Relaxed point defects in Ti3Ga2N (P4132)

Each is one defect in a periodic cell, named by the atoms that it adds and removes. Nearby atoms may have rearranged, and its site needn't be the most stable one. Unless it was free, the lattice is the bulk crystal's, which may come from another functional.

One interstitial Be atom (BeGa32N16Ti48), relaxed in r2SCAN with the lattice free:
97
Lattice="-6.8476 -6.8347 -6.8347 -6.8684 -6.837 6.8578 -6.8683 6.8577 -6.837" pbc="T T T"
Ga -12.491 -1.204 -11.481
Ga -10.796 -0.495 -9.75
Ti -11.721 -3.115 -9.399
Ga -15.901 -2.171 -9.022
Ga -9.051 -2.171 -9.026
Ti -13.448 -0.83 -8.802
Ti -13.978 -4.24 -8.272
Ga -11.509 -5.592 -8.057
Ga -11.577 1.232 -8.013
N -12.847 -2.542 -7.673
Ti -8.856 0.294 -7.674
Ga -16.737 -3.855 -7.353
Ga -9.8 -3.884 -7.316
Ga -9.823 2.956 -7.282
Ti -11.141 -1.42 -7.102
Ti -7.715 -1.963 -6.559
Ti -7.726 4.874 -6.566
Ti -14.583 -1.954 -6.547
Ga -6.379 0.504 -6.351
Ga -13.194 -6.349 -6.329
Ga -6.367 -6.347 -6.342
N -16.296 -7.666 -5.961
N -9.427 -0.831 -5.977
Ti -12.298 -3.678 -5.947
Ga -14.981 -4.601 -5.831
Ga -8.076 -4.63 -5.608
Ga -8.088 2.215 -5.605
Ti -17.428 -5.958 -5.392
Ti -10.517 -5.976 -5.412
Ti -10.568 0.881 -5.385
Ti -10.008 -2.535 -4.848
Ga -12.475 -8.077 -4.62
Ga -5.63 -1.205 -4.638
Ga -12.43 -1.148 -4.646
Ti -15.152 -7.066 -4.26
Ti -8.274 -7.108 -4.264
N -4.333 -4.255 -4.303
N -11.098 -4.219 -4.266
Ti -8.3 -0.25 -4.263
N -4.291 2.583 -4.27
N -11.16 2.58 -4.247
Ga -14.21 -9.753 -3.879
Ga -7.354 -2.913 -3.892
Ga -14.186 -2.67 -3.9
Ga -7.349 3.922 -3.902
Be -14.584 -4.75 -3.751
Ti -6.017 -5.391 -3.676
Ti -6.005 1.453 -3.688
Ti -12.518 -5.521 -3.642
Ti -9.414 -4.845 -3.13
Ti -9.435 2.005 -3.133
Ti -16.65 -4.859 -2.979
Ga -10.722 -7.346 -2.896
Ga -10.764 -0.461 -2.904
Ga -3.921 -0.464 -2.93
N -14.583 -5.886 -2.615
N -7.717 0.875 -2.551
Ti -11.73 -9.974 -2.545
N -7.715 -5.979 -2.542
Ti -11.739 -3.109 -2.543
Ti -4.913 -3.11 -2.546
Ga -9.063 -2.18 -2.175
Ga -2.237 -2.193 -2.173
Ti -13.443 -7.684 -1.958
Ti -13.458 -0.822 -1.962
Ti -6.584 -0.845 -1.973
Ti -13.999 -11.096 -1.414
Ti -7.156 -4.258 -1.414
Ti -14.015 -4.241 -1.435
Ga -11.503 -5.609 -1.169
Ga -11.555 1.238 -1.205
N -12.871 -9.381 -0.833
Ti -8.851 -6.556 -0.834
N -12.871 -2.54 -0.835
N -6.017 -2.55 -0.825
Ti -8.861 0.296 -0.845
Ti -1.998 0.286 -0.842
Ga -9.807 -3.878 -0.46
Ti -11.16 -1.414 -0.252
Ti -4.291 -1.422 -0.265
Ti -11.158 -8.257 -0.243
Ti -7.725 -1.958 0.297
Ga -6.397 -6.337 0.507
Ti -12.29 -10.511 0.871
N -9.451 -7.686 0.878
Ti -12.295 -3.668 0.881
Ti -5.436 -3.679 0.889
N -2.566 -0.862 0.863
Ga -8.102 -4.622 1.249
Ti -10.578 -5.96 1.451
Ti -10 -9.412 2.015
Ti -3.146 -2.576 1.992
Ti -10.025 -2.547 2.002
Ti -8.321 -7.086 2.576
Ti -6.016 -5.391 3.165
Ti -9.446 -4.836 3.718
N -7.734 -5.973 4.296
